Relaxed structures from a DFT study of interstitial H in a stack of amorphous Al2O3 between TiN(001) electrodes

They can include metastable forms and reference structures, such as a clean host or a free molecule. Learned potentials proposed many of the starting structures, and made any amorphous part.

A periodic cell (Al68HN65O102Ti65), relaxed in r2SCAN:
301
Lattice="10.79 0 0 0 10.79 0 0.0712 -0.8978 25.9764" pbc="T T T"
N 6.668 0.22 0.04
N 8.284 2.708 0.028
Ti 10.265 3.09 0.032
Ti 5.485 6.486 0.047
Ti 9.505 7.317 0.048
N 0.826 7.692 0.021
N 9.116 9.342 0.031
Ti 8.69 0.608 0.065
Ti 2.063 1.423 0.092
N 7.468 6.904 0.063
Ti 2.877 8.151 0.088
Ti 7.119 8.977 0.117
Ti 0.343 9.694 0.115
Ti 4.632 10.63 0.09
N 3.734 3.967 2.04
Ti 3.318 6.038 2.01
Ti 6.646 0.243 2.139
N 8.72 0.641 2.142
Ti 10.788 1.067 2.112
N 2.071 1.475 2.103
Ti 4.144 1.895 2.061
N 6.223 2.308 2.075
Ti 8.298 2.718 2.132
N 10.368 3.132 2.088
Ti 1.651 3.554 2.058
Ti 5.811 4.385 2.09
N 7.878 4.791 2.096
Ti 9.947 5.195 2.09
N 1.242 5.618 2.062
N 5.397 6.458 2.094
Ti 7.463 6.862 2.138
N 9.544 7.276 2.132
Ti 0.843 7.677 2.123
N 2.905 8.111 2.111
Ti 4.983 8.538 2.087
N 7.056 8.948 2.116
N 0.42 9.764 2.143
Ti 2.492 10.182 2.082
N 4.568 10.612 2.105
Ti 9.135 9.347 2.166
N 6.647 0.234 4.239
Ti 8.726 0.646 4.249
N 10.79 1.061 4.217
Ti 2.074 1.475 4.188
N 4.153 1.898 4.192
Ti 6.232 2.311 4.216
N 8.304 2.718 4.214
Ti 10.374 3.139 4.194
N 1.661 3.554 4.192
Ti 3.736 3.971 4.176
N 5.809 4.381 4.186
Ti 7.879 4.792 4.223
N 9.962 5.206 4.197
Ti 1.258 5.628 4.212
N 3.319 6.039 4.186
Ti 5.381 6.449 4.186
N 7.474 6.869 4.229
Ti 9.552 7.275 4.25
N 0.83 7.693 4.241
Ti 2.908 8.111 4.193
N 4.985 8.532 4.179
Ti 7.064 8.945 4.244
Ti 0.424 9.768 4.228
N 2.493 10.191 4.196
Ti 4.559 10.619 4.19
N 9.133 9.359 4.268
N 4.565 -0.174 6.298
Ti 6.644 0.212 6.343
Ti 10.794 1.065 6.327
N 2.077 1.48 6.291
Ti 4.146 1.915 6.313
N 6.23 2.308 6.288
Ti 8.312 2.71 6.313
N 10.385 3.14 6.338
Ti 1.672 3.565 6.32
N 3.732 3.97 6.292
Ti 5.784 4.377 6.279
N 7.893 4.795 6.308
Ti 9.996 5.217 6.303
N 1.254 5.629 6.324
N 5.392 6.457 6.286
Ti 7.477 6.881 6.335
N 2.907 8.117 6.307
Ti 4.979 8.533 6.279
N 7.061 8.943 6.327
N 0.421 9.773 6.337
Ti 2.492 10.196 6.314
N 8.723 0.644 6.362
Ti 3.317 6.028 6.352
N 9.555 7.281 6.351
Ti 0.836 7.692 6.357
Ti 9.142 9.362 6.367
Ti 4.488 -0.218 8.34
Ti 2.006 1.416 8.326
Ti 6.293 2.397 8.3
Ti 7.904 4.739 8.319
Ti 5.393 6.441 8.311
Ti 8.811 0.704 8.408
N 4.151 1.925 8.441
Ti 10.305 3.178 8.424
Ti 3.807 3.982 8.352
N 5.825 4.382 8.398
N 9.964 5.23 8.4
Ti 1.226 5.654 8.357
Ti 9.576 7.223 8.361
Ti 2.955 8.188 8.369
N 4.984 8.532 8.362
Ti 6.982 8.92 8.35
Ti 0.479 9.779 8.374
N 6.642 0.226 8.541
N 10.796 1.065 8.476
N 8.317 2.72 8.48
N 1.649 3.574 8.483
N 7.473 6.821 8.537
N 2.485 10.201 8.461
N 3.354 6.048 8.575
N 0.832 7.686 8.641
N 9.18 9.348 8.553
O 4.57 0.167 10.397
Al 6.511 0.47 10.404
O 2.16 1.585 10.448
Al 4.098 1.959 10.43
Al 1.658 3.485 10.428
O 3.526 3.775 10.416
Al 7.195 6.728 10.447
O 7.45 8.619 10.372
O 6.112 2.292 10.46
O 10.623 3.565 10.501
Al 3.512 6.204 10.512
O 2.894 8.052 10.54
O 8.499 0.33 10.61
O 7.873 4.969 10.605
O 5.392 6.415 10.598
H 5.389 8.954 10.61
Al 9.181 9.289 10.573
O 0.337 9.605 10.613
O 1.589 5.823 10.745
Al 0.921 7.749 10.74
O 9.788 7.475 10.914
Al 1.299 0.195 11.237
Al 3.972 9.353 11.318
Al 6.842 3.645 11.367
Al 9.385 4.33 11.446
O 8.377 2.877 11.937
Al 6.668 8.928 11.977
O 6.525 -0.026 12.133
O 10.759 1.092 12.058
Al 8.959 1.18 12.126
O 1.681 3.447 12.242
O 2.588 10.237 12.22
O 4.385 1.929 12.261
O 3.596 6.009 12.331
O 7.22 7.049 12.307
O 8.609 9.132 12.47
O 5.983 4.585 12.619
Al 1.852 5.85 12.57
Al 5.354 6.455 12.619
Al 9.103 7.251 12.717
O 1.068 7.506 12.679
O 5.022 8.541 12.679
O 9.737 5.444 12.829
Al 3.125 2.786 13.007
Al 0.614 2.279 13.149
Al 5.539 0.932 13.23
O 2.078 1.585 13.815
O 8.85 0.586 13.85
O 6.446 2.146 14.042
Al 2.727 -0.186 14.107
O 10.114 2.933 14.145
Al 5.713 3.675 14.1
O 1.463 5.017 14.05
O 4.522 -0.057 14.202
Al 8.477 9.622 14.208
O 3.909 3.658 14.311
Al 1.382 8.288 14.259
O 5.254 6.938 14.405
Al 10.563 4.662 14.469
O 9.255 7.97 14.519
O 3.03 8.77 14.476
Al 4.849 8.812 14.5
O 0.846 9.985 14.63
O 6.771 9.46 14.71
Al 9.031 1.607 15.328
Al 2.583 4.102 15.473
O 6.239 4.674 15.466
O 9.386 5.478 15.529
O 0.854 7.198 15.536
Al 4.914 5.894 15.7
O 3.172 5.684 15.944
O 2.67 0.529 15.993
Al 0.974 0.096 16.121
O 0.888 3.96 16.05
Al 9.919 7.184 16.066
Al 7.934 4.73 16.198
O 8.329 0.098 16.29
O 10.578 1.425 16.343
O 8.127 2.909 16.318
Al 6.434 10.168 16.337
O 4.909 9.12 16.399
O 5.773 1.089 16.678
Al 3.996 1.376 16.774
O 3.448 3.101 16.888
Al 1.787 6.292 16.916
O 9.845 8.677 17.183
Al 0.311 2.871 17.26
O 5.128 6.512 17.305
Al 6.827 2.288 17.446
O 7.751 5.747 17.566
Al 4.183 8.027 17.566
O 0.13 6.593 17.727
O 2.423 7.836 17.653
O 1.054 -0.571 17.785
Al 8.791 9.969 17.786
O 7.081 9.483 17.904
Al 0.706 8.435 18.07
O 6.029 3.678 18.2
O 1.89 5.012 18.257
Al 6.212 5.475 18.253
O 3.809 0.782 18.417
O 1.494 2.239 18.417
O 10.03 3.785 18.365
Al 2.806 3.534 18.582
Al 2.062 0.58 18.66
O 7.873 1.532 18.773
Al 0.146 5.305 19.009
O 4.778 8.142 19.224
Al 8.901 2.87 19.383
Al 6.32 8.942 19.387
O 9.295 9.984 19.536
O 0.469 8.345 19.841
O 5.497 5.544 19.864
O 9.628 6.19 20.026
O 5.679 1.939 20.131
O 3.7 3.397 20.106
O 5.743 -0.443 20.22
Al 4.293 0.745 20.214
Al 6.956 0.835 20.247
Al 5.671 3.712 20.175
O 7.778 3.902 20.221
O 7.537 8.023 20.217
Al 9.426 8.042 20.242
O 2.432 0.259 20.277
O 10.028 1.983 20.427
O 0.933 4.512 20.515
Al 4.569 6.901 20.518
O 2.816 6.817 20.617
Al 9.657 0.283 20.939
Al 8.688 5.141 21.109
Al 1.71 8.142 21.096
Al 0.245 3.115 21.425
O 7.985 0.392 21.593
Al 1.842 5.593 21.575
O 5.365 7.577 21.916
O 0.172 0.054 22.035
Al 2.018 0.411 21.985
O 3.942 1.121 21.992
Al 3.736 3.11 22.04
O 5.527 3.725 22.004
Al 7.293 7.702 22.007
O 9.193 8.181 22.011
O 1.718 2.376 22.071
O 9.773 4.15 22.099
O 7.498 5.925 22.107
O 2.4 9.355 22.095
O 0.878 6.955 22.151
O 3.152 4.847 22.428
Al 6.594 4.676 23.077
Al 10.403 7.631 23.198
Al 7.404 -0.198 23.293
O 6.849 8.826 23.369
Al 5.068 8.142 23.647
Al 4.407 0.886 23.791
O 6.197 0.974 23.821
Al 10.723 0.125 23.889
O 1.987 0.37 23.868
O 3.551 2.667 23.86
O 0.966 4.376 23.883
Al 9.846 4.476 23.89
Al 3.663 5.621 23.917
O 5.431 5.689 23.935
O 3.285 7.398 23.858
Al 2.465 9.197 23.9
O 4.293 9.777 23.908
O 8.968 -0.228 24.022
O 10.67 1.996 23.974
Al 1.605 2.65 23.962
O 7.989 4.042 23.973
O 9.698 6.28 24.011
O 0.527 8.963 23.988
N 3.371 5.161 25.722
N 4.227 0.97 25.833
N 5.133 7.711 25.78
N 10.855 0.127 25.941
N 1.73 2.615 25.911
N 5.877 3.485 25.916
Ti 7.879 3.87 25.949
N 9.983 4.284 25.887
N 2.536 9.267 25.896
Ti 6.367 1.406 25.954
Ti 3.887 3.053 25.958
Ti 1.258 4.784 25.951
